Relaxed structures from a DFT study of an adatom of Pd on free-standing monolayer 1T-SnS2

They can include metastable forms and reference structures, such as a clean host or a free molecule. Learned potentials proposed many of the starting structures, and made any amorphous part.

A slab (PdS72Sn36, charge -2), relaxed in r2SCAN+rVV10:
109
Lattice="21.931 0 0 -10.9655 18.9928 0 0 0 19" pbc="T T F"
S 1.995 1.154 7.86
S 19.94 1.153 7.86
S 0.001 10.536 7.938
S -3.656 10.552 7.947
S 3.659 10.552 7.946
S -1.84 13.727 7.938
S 1.844 13.727 7.937
S 10.967 16.694 7.859
S 0.002 16.887 7.946
S 5.457 1.058 8.013
S 9.154 1.073 7.967
S 12.78 1.072 7.967
S 16.477 1.058 8.013
S 0.002 4.248 8.008
S 3.644 4.198 8.014
S 7.301 4.216 7.986
S 10.967 4.201 7.97
S 14.633 4.216 7.986
S 18.291 4.199 8.014
S -1.81 7.4 7.963
S 1.814 7.4 7.962
S 5.505 7.392 7.967
S 9.121 7.398 7.97
S 12.814 7.399 7.971
S 16.429 7.393 7.968
S 7.318 10.533 7.966
S 14.616 10.533 7.967
S 10.968 10.566 7.985
S -5.462 13.726 7.962
S 5.466 13.726 7.961
S 9.154 13.742 8.012
S 12.781 13.742 8.013
S -7.287 16.872 8.006
S -3.65 16.865 7.961
S 3.654 16.865 7.961
S 7.29 16.872 8.006
Sn 0.002 0.002 8.674
Sn 10.967 0.002 9.426
Sn 9.139 3.169 9.445
Sn 12.795 3.169 9.445
Sn 7.314 6.332 9.445
Sn 10.967 6.333 9.439
Sn 14.621 6.332 9.446
Sn -5.481 9.498 9.427
Sn -1.827 9.505 9.415
Sn 1.831 9.505 9.414
Sn 5.485 9.498 9.426
Sn 9.142 9.497 9.444
Sn 12.793 9.497 9.445
Sn -3.648 12.659 9.414
Sn 0.002 12.664 9.401
Sn 3.652 12.659 9.413
Sn 7.298 12.652 9.45
Sn -1.819 15.827 9.413
Sn 1.823 15.827 9.413
Sn -1.815 3.214 9.519
Sn 1.818 3.214 9.519
Sn 5.482 3.166 9.477
Sn 16.453 3.166 9.477
Sn -3.656 6.351 9.452
Sn 0.002 6.362 9.455
Sn 3.66 6.351 9.452
Sn -7.295 12.652 9.451
Sn 10.967 12.667 9.476
Sn -9.09 15.815 9.517
Sn -5.456 15.815 9.453
Sn 5.46 15.815 9.452
Sn 9.094 15.815 9.517
Sn -7.274 18.962 9.518
Sn -3.636 18.988 9.451
Sn 3.64 18.988 9.451
Sn 7.277 18.962 9.518
S 3.645 2.105 10.945
S 7.323 2.131 10.926
S 10.967 2.109 10.905
S 14.611 2.131 10.926
S 18.29 2.105 10.945
S 5.507 5.278 10.927
S 9.126 5.269 10.913
S 12.809 5.269 10.914
S 16.428 5.278 10.927
S -1.826 5.353 10.943
S 1.83 5.353 10.943
S 7.31 8.445 10.905
S 14.625 8.445 10.906
S -3.656 8.484 10.901
S 0.002 8.477 10.897
S 3.66 8.484 10.9
S 10.967 8.459 10.913
S -5.448 11.586 10.9
S -1.835 11.604 10.881
S 1.839 11.604 10.88
S 5.451 11.586 10.899
S 9.15 11.589 10.925
S 12.784 11.589 10.926
S -7.244 14.736 10.942
S 7.247 14.736 10.941
S -3.624 14.757 10.896
S 0.002 14.784 10.88
S 3.628 14.757 10.895
S 10.967 14.788 10.944
S -5.416 17.902 10.942
S -1.789 17.922 10.9
S 1.793 17.922 10.9
S 5.419 17.902 10.941
S 0.002 2.339 11.029
S -8.94 17.826 11.028
S 8.942 17.825 11.029
Pd 0 0.001 11.141

A slab (PdS72Sn36, charge -2, net moment 2 μB), relaxed in r2SCAN+rVV10:
109
Lattice="21.931 0 0 -10.9655 18.9928 0 0 0 19" pbc="T T F"
S 1.975 1.141 7.862
S 19.953 1.14 7.854
S -3.651 10.554 7.939
S -0.006 10.551 7.933
S 3.667 10.554 7.94
S -1.832 13.712 7.933
S 1.832 13.719 7.934
S 10.963 16.711 7.854
S 0.007 16.892 7.94
S 5.467 1.043 8.009
S 9.141 1.064 7.965
S 12.79 1.056 7.962
S 16.461 1.051 8.005
S 0.008 4.247 8.001
S 3.636 4.214 8.009
S 7.309 4.221 7.981
S 10.958 4.22 7.968
S 14.638 4.22 7.979
S 18.281 4.215 8.004
S -1.822 7.394 7.957
S 1.825 7.387 7.957
S 5.492 7.385 7.965
S 9.133 7.38 7.969
S 12.799 7.39 7.969
S 16.439 7.376 7.961
S 7.309 10.55 7.963
S 14.607 10.55 7.961
S 10.974 10.569 7.98
S -5.473 13.718 7.958
S 5.475 13.709 7.956
S 9.141 13.731 8.006
S 12.79 13.725 8.006
S -7.283 16.876 8
S -3.656 16.88 7.957
S 3.645 16.88 7.956
S 7.293 16.873 7.992
Sn 21.927 -0.002 8.685
Sn 10.965 -0.001 9.424
Sn 9.138 3.167 9.443
Sn 12.792 3.167 9.442
Sn 7.312 6.33 9.444
Sn 10.964 6.331 9.438
Sn 14.618 6.329 9.441
Sn -3.66 6.35 9.443
Sn 0.001 6.361 9.447
Sn 3.659 6.351 9.447
Sn -5.484 9.496 9.421
Sn -1.829 9.504 9.408
Sn 1.829 9.505 9.409
Sn 5.482 9.497 9.424
Sn 9.139 9.495 9.443
Sn 12.79 9.495 9.442
Sn -7.296 12.649 9.445
Sn 7.293 12.648 9.446
Sn -3.65 12.657 9.409
Sn 0 12.662 9.397
Sn 3.648 12.657 9.41
Sn -5.457 15.814 9.448
Sn -1.82 15.825 9.409
Sn 1.82 15.825 9.41
Sn 5.455 15.812 9.446
Sn -3.636 18.986 9.447
Sn 3.634 18.985 9.445
Sn -1.82 3.216 9.509
Sn 1.818 3.215 9.517
Sn 5.482 3.165 9.472
Sn 16.448 3.164 9.469
Sn 10.964 12.664 9.471
Sn -9.09 15.81 9.51
Sn 9.086 15.81 9.506
Sn -7.272 18.96 9.516
Sn 7.268 18.958 9.505
S 3.636 2.099 10.942
S 7.326 2.11 10.923
S 10.957 2.1 10.904
S 14.616 2.109 10.922
S 18.282 2.099 10.934
S 5.491 5.29 10.923
S 9.134 5.274 10.911
S 12.794 5.283 10.911
S 16.437 5.281 10.919
S -1.841 5.359 10.933
S 1.84 5.354 10.937
S 7.297 8.439 10.905
S 10.972 8.438 10.912
S 14.616 8.438 10.902
S -3.653 8.467 10.894
S -0.009 8.471 10.892
S 3.663 8.467 10.897
S -5.459 11.595 10.895
S -1.828 11.607 10.874
S 1.823 11.614 10.877
S 5.458 11.588 10.896
S 9.134 11.604 10.923
S 12.792 11.595 10.92
S -7.245 14.72 10.934
S 7.253 14.718 10.935
S -3.633 14.75 10.892
S 0.004 14.765 10.877
S 3.617 14.751 10.893
S 10.958 14.785 10.935
S -5.409 17.91 10.937
S -1.802 17.932 10.897
S 1.799 17.926 10.895
S 5.407 17.916 10.934
S -0.001 2.343 11.027
S -8.937 17.823 11.026
S 8.947 17.829 11.005
Pd 0.009 0.007 11.146

A slab (PdS72Sn36, charge +2), relaxed in HSE06:
109
Lattice="21.9573 0 0 -10.9787 19.0156 0 0 0 19" pbc="T T F"
S 19.954 1.197 7.727
S 11.015 16.681 7.729
S 16.412 1.066 7.932
S 14.602 4.237 7.931
S 7.396 4.269 7.906
S 18.259 4.265 7.899
S -1.806 7.42 7.944
S 12.797 7.389 7.939
S 16.457 7.41 7.917
S 10.971 10.528 7.933
S 14.645 10.549 7.919
S -3.637 10.578 7.933
S -5.456 13.742 7.948
S 9.13 13.68 7.933
S 12.823 13.68 7.903
S 1.844 1.064 7.979
S 9.103 1.056 8.039
S 12.785 1.053 7.998
S 0.024 4.247 8.01
S 10.973 4.219 7.973
S 1.858 7.388 8.023
S 5.467 7.355 8.036
S 9.14 7.394 7.973
S 7.305 10.546 7.998
S 0.038 10.583 7.981
S 3.682 10.576 8.019
S -1.796 13.758 7.983
S 1.868 13.756 8.018
S 5.519 13.768 8.033
S -7.289 16.912 8.014
S -3.652 16.931 8.027
S 0.021 16.916 8.021
S 3.704 16.911 8.033
S 7.416 16.958 8.048
S 5.343 1.06 8.194
S 3.59 4.096 8.191
Sn 10.809 18.917 8.594
Sn 5.678 3.278 9.304
Sn 18.232 0.09 9.367
Sn 12.803 3.178 9.427
Sn 16.413 3.213 9.367
Sn 20.04 3.28 9.361
Sn 10.988 6.344 9.416
Sn -3.68 6.401 9.369
Sn 14.63 6.356 9.39
Sn -5.476 9.516 9.377
Sn -1.821 9.536 9.399
Sn 9.154 9.498 9.428
Sn 12.819 9.492 9.392
Sn -7.275 12.628 9.374
Sn 10.989 12.608 9.37
Sn -3.631 12.671 9.402
Sn 0.02 12.689 9.446
Sn 9.194 15.744 9.368
Sn 12.861 15.715 9.365
Sn 14.621 0.014 9.452
Sn 9.196 3.169 9.455
Sn -0.014 6.4 9.45
Sn 3.646 6.359 9.53
Sn 7.342 6.379 9.454
Sn 1.84 9.532 9.459
Sn 5.489 9.514 9.471
Sn 3.673 12.69 9.48
Sn 7.323 12.655 9.452
Sn -5.443 15.803 9.455
Sn -1.804 15.843 9.463
Sn 1.848 15.851 9.481
Sn 5.5 15.853 9.509
Sn -3.649 18.994 9.534
Sn 0.005 19.013 9.474
Sn 1.675 3.211 9.631
Sn -7.36 18.861 9.634
S 9.53 18.18 10.674
S 18.258 2.142 10.802
S 16.465 5.298 10.825
S -1.889 5.351 10.846
S -3.665 8.476 10.839
S 14.647 8.456 10.838
S -5.47 11.603 10.842
S 12.821 11.609 10.829
S 10.983 14.741 10.805
S 10.983 2.121 10.914
S 14.642 2.137 10.869
S 7.273 2.156 10.907
S 5.503 5.221 10.905
S 9.148 5.282 10.879
S 12.812 5.291 10.862
S 10.988 8.45 10.863
S -0.009 8.487 10.892
S 3.673 8.479 10.939
S 7.327 8.451 10.913
S -1.821 11.625 10.871
S 1.842 11.635 10.915
S 5.514 11.64 10.924
S 9.17 11.611 10.871
S -7.289 14.704 10.851
S -3.633 14.764 10.896
S 0.019 14.793 10.917
S 3.686 14.805 10.945
S 7.394 14.838 10.898
S -1.799 17.957 10.943
S 1.86 17.971 10.925
S 5.569 18.001 10.898
S 1.813 5.357 10.975
S -5.433 17.908 10.98
Pd 0.63 0.366 11.128
S -0.278 2.484 11.092
S -8.969 17.536 11.094
S 2.707 1.564 11.273

A slab (PdS72Sn36, charge +1, net moment 1 μB), relaxed in HSE06:
109
Lattice="21.9573 0 0 -10.9787 19.0156 0 0 0 19" pbc="T T F"
S 19.995 1.156 7.841
S 10.997 16.741 7.834
S 1.925 1.112 7.943
S 14.625 10.545 7.948
S 9.125 1.049 8.017
S 12.791 1.05 8
S 16.447 1.053 7.988
S -0.003 4.236 8.033
S 7.28 4.203 8.026
S 10.946 4.211 7.996
S 14.609 4.219 7.971
S 18.275 4.236 7.97
S -1.83 7.404 7.971
S 1.825 7.392 8.012
S 5.469 7.376 8.017
S 9.119 7.374 7.994
S 12.782 7.379 7.968
S 16.445 7.391 7.952
S 10.957 10.541 7.966
S -3.66 10.563 7.953
S 0.007 10.569 7.982
S 3.66 10.565 8.001
S 7.303 10.552 7.996
S -5.48 13.727 7.965
S -1.821 13.737 7.981
S 1.838 13.739 7.999
S 5.492 13.741 8.009
S 9.134 13.718 7.982
S 12.806 13.707 7.961
S -7.31 16.895 8.023
S -3.66 16.901 8.008
S 0.002 16.904 8.003
S 3.666 16.903 8.012
S 7.332 16.912 8.022
S 5.448 1.035 8.064
S 3.618 4.198 8.069
Sn 10.921 18.982 8.667
Sn 18.242 0.011 9.449
Sn 12.781 3.167 9.441
Sn 16.428 3.186 9.423
Sn 10.957 6.326 9.437
Sn 14.613 6.337 9.418
Sn 18.268 6.381 9.412
Sn -1.838 9.521 9.417
Sn 1.824 9.519 9.448
Sn 9.132 9.486 9.437
Sn 12.794 9.487 9.415
Sn 16.461 9.504 9.401
Sn 10.972 12.634 9.415
Sn 14.66 12.63 9.405
Sn -3.652 12.663 9.415
Sn 0 12.677 9.437
Sn -9.083 15.75 9.447
Sn -1.822 15.836 9.449
Sn 9.128 15.792 9.444
Sn 14.611 -0.001 9.457
Sn 5.47 3.158 9.501
Sn 9.128 3.161 9.467
Sn -1.881 3.274 9.459
Sn 7.301 6.324 9.466
Sn -0.018 6.383 9.462
Sn 3.648 6.352 9.483
Sn 5.478 9.501 9.457
Sn 3.652 12.674 9.455
Sn 7.304 12.654 9.451
Sn -5.458 15.808 9.454
Sn 1.824 15.842 9.458
Sn 5.47 15.836 9.473
Sn -7.291 18.956 9.546
Sn -3.653 18.999 9.481
Sn -0.011 19.01 9.46
Sn 1.791 3.222 9.555
S 7.299 2.096 10.934
S 10.966 2.107 10.907
S 14.629 2.117 10.89
S 18.291 2.117 10.864
S 5.465 5.271 10.935
S 9.135 5.275 10.908
S 12.795 5.279 10.882
S 16.451 5.289 10.865
S -1.892 5.366 10.896
S 7.307 8.445 10.904
S 10.969 8.443 10.879
S 14.629 8.447 10.86
S -3.682 8.472 10.864
S -0.019 8.48 10.898
S 3.649 8.468 10.916
S -5.485 11.594 10.862
S -1.836 11.618 10.877
S 1.823 11.625 10.901
S 5.485 11.62 10.908
S 9.148 11.612 10.884
S 12.805 11.605 10.859
S -7.278 14.698 10.887
S -3.645 14.759 10.895
S 0.001 14.781 10.902
S 3.655 14.786 10.916
S 7.319 14.785 10.911
S 10.98 14.783 10.855
S -5.45 17.91 10.946
S -1.822 17.942 10.917
S 1.826 17.955 10.911
S 5.485 17.961 10.914
S 9.151 17.96 10.86
S 3.588 2.068 10.954
S 1.81 5.34 10.953
S -8.96 17.696 11.04
S -0.133 2.406 11.051
Pd 0.208 0.119 11.166

A slab (PdS72Sn36, charge +1, net moment 1 μB), relaxed in HSE06:
109
Lattice="21.9573 0 0 -10.9787 19.0156 0 0 0 19" pbc="T T F"
S 20.004 1.161 7.836
S 11.007 16.743 7.836
S 1.931 1.115 7.94
S 16.455 7.397 7.946
S -3.652 10.569 7.945
S 14.634 10.551 7.946
S 9.132 1.054 8.004
S 12.803 1.055 7.987
S 16.458 1.059 7.981
S 0.005 4.241 8.023
S 7.289 4.208 8.013
S 10.957 4.216 7.984
S 14.62 4.225 7.963
S 18.284 4.242 7.964
S -1.822 7.409 7.961
S 1.835 7.398 7.999
S 5.479 7.382 8.004
S 9.13 7.381 7.984
S 12.793 7.386 7.962
S 10.969 10.549 7.963
S 0.016 10.574 7.969
S 3.671 10.571 7.988
S 7.315 10.56 7.988
S -5.473 13.733 7.961
S -1.813 13.742 7.969
S 1.849 13.745 7.985
S 5.505 13.747 8.001
S 9.146 13.724 7.981
S 12.816 13.713 7.964
S -7.304 16.899 8.023
S -3.655 16.906 7.999
S 0.012 16.909 7.988
S 3.679 16.909 8.001
S 7.345 16.917 8.019
S 5.454 1.039 8.057
S 3.626 4.204 8.057
Sn 10.927 18.985 8.667
Sn 10.978 0 9.444
Sn 14.621 0.004 9.447
Sn 18.251 0.017 9.444
Sn 12.791 3.172 9.43
Sn 16.437 3.191 9.417
Sn 10.966 6.331 9.427
Sn 14.623 6.343 9.412
Sn -3.68 6.387 9.405
Sn -0.008 6.39 9.449
Sn -5.487 9.509 9.396
Sn -1.828 9.527 9.406
Sn 1.834 9.525 9.435
Sn 5.488 9.507 9.445
Sn 9.142 9.491 9.431
Sn 12.804 9.492 9.412
Sn -7.288 12.635 9.405
Sn 10.983 12.639 9.417
Sn -3.642 12.669 9.406
Sn 0.01 12.683 9.423
Sn 3.663 12.68 9.443
Sn 7.314 12.659 9.447
Sn -5.45 15.814 9.45
Sn -1.812 15.842 9.435
Sn 1.834 15.848 9.443
Sn 9.14 15.797 9.444
Sn 1.801 3.228 9.544
Sn 5.479 3.163 9.489
Sn 9.137 3.166 9.453
Sn -1.871 3.28 9.452
Sn 7.31 6.33 9.453
Sn 3.658 6.358 9.471
Sn -9.074 15.755 9.452
Sn 5.481 15.841 9.466
Sn -7.283 18.961 9.545
Sn -3.644 19.004 9.471
S 3.598 2.077 10.946
S 7.308 2.103 10.922
S 10.975 2.111 10.893
S 14.637 2.122 10.881
S 18.301 2.124 10.859
S 1.819 5.348 10.94
S 5.475 5.278 10.922
S 9.143 5.279 10.895
S 12.803 5.283 10.873
S 16.461 5.294 10.859
S -1.88 5.373 10.887
S 7.316 8.449 10.893
S 10.977 8.446 10.873
S -3.67 8.478 10.857
S -0.008 8.487 10.885
S 3.659 8.474 10.903
S 14.639 8.452 10.856
S -5.472 11.598 10.857
S -1.824 11.624 10.866
S 1.833 11.631 10.887
S 5.493 11.625 10.898
S 9.156 11.615 10.881
S 12.815 11.608 10.859
S -7.266 14.701 10.887
S -3.633 14.765 10.885
S 0.011 14.787 10.887
S 3.662 14.792 10.904
S 7.327 14.791 10.907
S 10.99 14.787 10.859
S -5.438 17.917 10.94
S -1.811 17.947 10.903
S 1.835 17.96 10.898
S 5.494 17.966 10.907
S 9.168 17.97 10.852
S -0.122 2.417 11.045
S -8.95 17.702 11.043
Pd 0.224 0.132 11.164

A slab (PdS72Sn36), relaxed in HSE06:
109
Lattice="21.9573 0 0 -10.9787 19.0156 0 0 0 19" pbc="T T F"
S 1.949 1.126 7.846
S 20.012 1.125 7.847
S 10.979 16.77 7.845
S 9.146 1.061 7.906
S 12.816 1.06 7.906
S 7.308 4.219 7.923
S 10.98 4.224 7.902
S 14.654 4.216 7.915
S -1.825 7.398 7.898
S 1.834 7.399 7.904
S 5.491 7.39 7.906
S 9.148 7.396 7.901
S 12.811 7.396 7.895
S 16.472 7.388 7.894
S -3.658 10.564 7.87
S 0.005 10.566 7.871
S 3.665 10.565 7.882
S 7.326 10.569 7.903
S 10.979 10.582 7.912
S 14.635 10.57 7.892
S -5.483 13.736 7.895
S -1.825 13.737 7.87
S 1.834 13.736 7.875
S 5.489 13.734 7.906
S -3.653 16.904 7.902
S 0.004 16.908 7.882
S 3.66 16.903 7.907
S 5.476 1.049 7.961
S 16.487 1.045 7.962
S 0.004 4.249 7.957
S 3.645 4.218 7.963
S 18.318 4.215 7.956
S 9.148 13.757 7.958
S 12.81 13.757 7.952
S -7.297 16.895 7.954
S 7.301 16.893 7.961
Sn 0.002 0.001 8.709
Sn 10.981 -0.001 9.346
Sn 10.981 6.34 9.345
Sn -5.484 9.511 9.331
Sn -1.828 9.518 9.325
Sn 1.833 9.518 9.332
Sn 5.49 9.51 9.345
Sn 12.81 9.509 9.348
Sn -3.65 12.674 9.323
Sn 0.002 12.678 9.316
Sn 3.655 12.673 9.334
Sn -1.82 15.845 9.331
Sn 1.824 15.844 9.335
Sn 5.49 3.17 9.403
Sn 9.151 3.172 9.361
Sn 12.811 3.172 9.358
Sn 16.472 3.17 9.397
Sn 7.323 6.339 9.361
Sn 14.64 6.339 9.35
Sn -3.659 6.361 9.365
Sn 0.003 6.371 9.378
Sn 3.665 6.362 9.375
Sn 9.153 9.509 9.355
Sn -7.299 12.667 9.361
Sn 7.304 12.665 9.372
Sn 10.982 12.681 9.393
Sn -9.095 15.831 9.449
Sn -5.46 15.833 9.374
Sn 5.463 15.831 9.383
Sn -3.637 19.009 9.374
Sn 3.641 19.008 9.375
Sn -1.817 3.223 9.454
Sn 1.822 3.225 9.457
Sn 9.096 15.828 9.458
Sn -7.274 18.981 9.455
Sn 7.277 18.979 9.461
S 7.336 2.114 10.827
S 10.982 2.113 10.802
S 14.628 2.115 10.823
S 5.499 5.296 10.827
S 9.158 5.288 10.805
S 12.808 5.288 10.8
S 16.464 5.297 10.817
S -1.85 5.37 10.847
S 10.984 8.449 10.798
S -3.663 8.48 10.79
S 0 8.489 10.797
S 3.667 8.48 10.802
S 7.321 8.455 10.801
S 14.643 8.455 10.789
S -5.467 11.604 10.788
S -1.823 11.625 10.773
S 1.824 11.626 10.779
S 5.472 11.605 10.802
S 9.146 11.611 10.82
S 12.819 11.611 10.814
S -7.254 14.729 10.842
S -3.627 14.771 10.795
S 0.001 14.783 10.779
S 3.63 14.773 10.803
S -5.401 17.934 10.849
S -1.802 17.951 10.801
S 1.807 17.952 10.803
S 3.654 2.109 10.858
S 18.309 2.11 10.855
S 0.003 2.351 10.941
S 1.853 5.371 10.851
S 7.257 14.729 10.853
S 10.983 14.801 10.851
S -8.941 17.842 10.937
S 8.951 17.844 10.939
S 5.405 17.935 10.855
Pd 0.003 0.002 11.155

A slab (PdS72Sn36, charge +2), relaxed in rev-vdW-DF2:
109
Lattice="22.0974 0 0 -11.0487 19.1369 0 0 0 19" pbc="T T F"
S 20.079 1.188 7.697
S 11.072 16.791 7.707
S 18.363 4.284 7.845
S 1.879 1.081 7.934
S 16.517 1.057 7.901
S 11.028 4.236 7.93
S 7.423 4.285 7.881
S 14.684 4.254 7.882
S 9.183 7.434 7.933
S 12.865 7.43 7.888
S -1.825 7.462 7.9
S 16.552 7.452 7.865
S -3.669 10.642 7.894
S 0.029 10.647 7.948
S 11.026 10.592 7.892
S 14.727 10.612 7.873
S -5.501 13.827 7.913
S 9.176 13.775 7.911
S 12.892 13.762 7.862
S 12.859 1.049 7.962
S 9.154 1.055 8.005
S 0.021 4.272 7.961
S 1.862 7.434 7.986
S 5.493 7.401 8.002
S 3.695 10.642 7.989
S 7.34 10.613 7.966
S -1.816 13.84 7.953
S 1.87 13.838 7.99
S 5.544 13.851 8.007
S -7.338 17.017 7.976
S -3.682 17.031 7.996
S 0.013 17.015 7.991
S 3.718 17.011 8.004
S 7.447 17.055 8.023
S 3.607 4.128 8.145
S 5.378 1.057 8.151
Sn 10.897 19.049 8.602
Sn 5.693 3.287 9.314
Sn 20.158 3.292 9.336
Sn 18.347 0.079 9.384
Sn 12.873 3.192 9.417
Sn 16.508 3.225 9.354
Sn -3.713 6.434 9.352
Sn -0.024 6.435 9.442
Sn 11.047 6.378 9.403
Sn 14.713 6.389 9.37
Sn 12.89 9.547 9.377
Sn -5.521 9.57 9.364
Sn -1.843 9.59 9.396
Sn 9.201 9.553 9.424
Sn -7.333 12.704 9.367
Sn -3.665 12.746 9.403
Sn 11.047 12.684 9.368
Sn 9.242 15.85 9.392
Sn 12.931 15.811 9.354
Sn 14.708 0.008 9.455
Sn 9.241 3.183 9.454
Sn 3.66 6.398 9.528
Sn 7.377 6.412 9.454
Sn 1.841 9.588 9.462
Sn 5.515 9.571 9.475
Sn 7.361 12.733 9.461
Sn 0.009 12.763 9.451
Sn 3.686 12.766 9.488
Sn -5.488 15.899 9.457
Sn -1.825 15.938 9.469
Sn 1.85 15.946 9.488
Sn 5.526 15.948 9.519
Sn -3.678 19.108 9.535
Sn -0.002 19.127 9.475
Sn 1.684 3.231 9.619
Sn -7.407 18.979 9.63
S 9.565 18.282 10.731
S 18.365 2.162 10.83
S 16.561 5.327 10.842
S 11.053 14.824 10.844
S 11.043 2.131 10.945
S 7.306 2.159 10.947
S 14.725 2.15 10.897
S 5.521 5.248 10.944
S 9.2 5.311 10.91
S 12.887 5.322 10.881
S -1.911 5.373 10.865
S -3.7 8.519 10.862
S -0.023 8.531 10.924
S 7.365 8.497 10.947
S 11.052 8.497 10.886
S 14.731 8.502 10.855
S -5.519 11.669 10.869
S -1.846 11.69 10.907
S 9.223 11.675 10.907
S 12.894 11.676 10.855
S -7.35 14.795 10.882
S -3.669 14.85 10.934
S 7.43 14.926 10.949
S 5.593 18.111 10.944
S 1.814 5.386 11.004
S 3.686 8.528 10.976
S 1.842 11.702 10.956
S 5.54 11.709 10.966
S 0.008 14.88 10.958
S 3.698 14.893 10.989
S -5.475 18.017 11.016
S -1.818 18.066 10.982
S 1.863 18.082 10.964
Pd 0.614 0.356 11.126
S -0.297 2.494 11.112
S -9.037 17.635 11.126
S 2.72 1.573 11.303

A slab (PdS72Sn36, charge +1, net moment 1 μB), relaxed in rev-vdW-DF2:
109
Lattice="22.0974 0 0 -11.0487 19.1369 0 0 0 19" pbc="T T F"
S 1.989 1.149 7.89
S 20.116 1.16 7.852
S 11.063 16.841 7.852
S 9.199 1.063 8.046
S 12.888 1.061 8.035
S 16.571 1.056 8.032
S 11.031 4.244 8.029
S 14.716 4.246 8.005
S 0.007 4.273 8.032
S 18.399 4.264 7.991
S 1.851 7.448 8.033
S 5.52 7.435 8.045
S 9.191 7.431 8.029
S 12.874 7.433 8
S 16.56 7.442 7.977
S -1.832 7.455 7.989
S -3.675 10.637 7.977
S 0.017 10.642 8.007
S 3.695 10.639 8.034
S 7.363 10.631 8.035
S 11.036 10.621 8.005
S 14.725 10.62 7.977
S -5.509 13.823 7.99
S -1.824 13.831 8.008
S 1.86 13.832 8.032
S 9.2 13.822 8.032
S 12.892 13.801 7.992
S -7.345 17.006 8.033
S -3.673 17.016 8.034
S 0.012 17.017 8.035
S 5.508 1.052 8.074
S 3.666 4.245 8.073
S 7.345 4.24 8.053
S 5.535 13.832 8.051
S 3.698 17.014 8.051
S 7.373 17.015 8.059
Sn 11.041 19.133 8.627
Sn 11.049 0 9.526
Sn 14.715 0.002 9.53
Sn 18.373 0.001 9.534
Sn 9.2 3.188 9.532
Sn 12.877 3.192 9.511
Sn 16.549 3.206 9.492
Sn -1.876 3.292 9.5
Sn -3.7 6.422 9.468
Sn -0.007 6.427 9.51
Sn 3.685 6.401 9.539
Sn 7.361 6.373 9.532
Sn 11.04 6.374 9.505
Sn 14.72 6.382 9.481
Sn -5.521 9.57 9.459
Sn -1.84 9.585 9.473
Sn 1.845 9.585 9.51
Sn 5.524 9.569 9.525
Sn 9.203 9.556 9.511
Sn 12.887 9.556 9.482
Sn -7.337 12.722 9.469
Sn 7.359 12.742 9.53
Sn 11.051 12.729 9.493
Sn -3.668 12.751 9.474
Sn 0.008 12.763 9.5
Sn 3.684 12.759 9.527
Sn -9.136 15.866 9.5
Sn -5.487 15.918 9.511
Sn -1.825 15.942 9.511
Sn 1.843 15.948 9.527
Sn 9.187 15.91 9.534
Sn -3.664 19.128 9.54
Sn 1.824 3.248 9.572
Sn 5.52 3.187 9.553
Sn 5.511 15.94 9.551
Sn -7.323 19.093 9.573
S 3.624 2.093 11.022
S 7.355 2.116 11.027
S 11.048 2.126 11.009
S 14.736 2.136 10.996
S 18.434 2.139 10.964
S 5.51 5.312 11.027
S 9.205 5.315 11.009
S 12.891 5.32 10.984
S 16.573 5.328 10.962
S -1.883 5.395 10.978
S 1.828 5.368 11.031
S -3.693 8.528 10.955
S -0.01 8.534 10.987
S 3.679 8.522 11.014
S 7.365 8.505 11.008
S 11.053 8.504 10.984
S 14.737 8.508 10.957
S -5.51 11.674 10.955
S -1.841 11.695 10.97
S 1.84 11.701 11.001
S 5.525 11.694 11.017
S 9.218 11.693 10.996
S 12.901 11.688 10.962
S -7.318 14.808 10.979
S -3.663 14.862 10.988
S 0.005 14.879 11.001
S 3.68 14.883 11.024
S 7.364 14.876 11.03
S 11.069 14.894 10.964
S -5.487 18.037 11.032
S -1.829 18.063 11.015
S 1.842 18.075 11.017
S 5.517 18.076 11.03
S 9.17 18.051 11.018
Pd 0.165 0.096 11.148
S -0.106 2.393 11.111
S -9.032 17.848 11.11
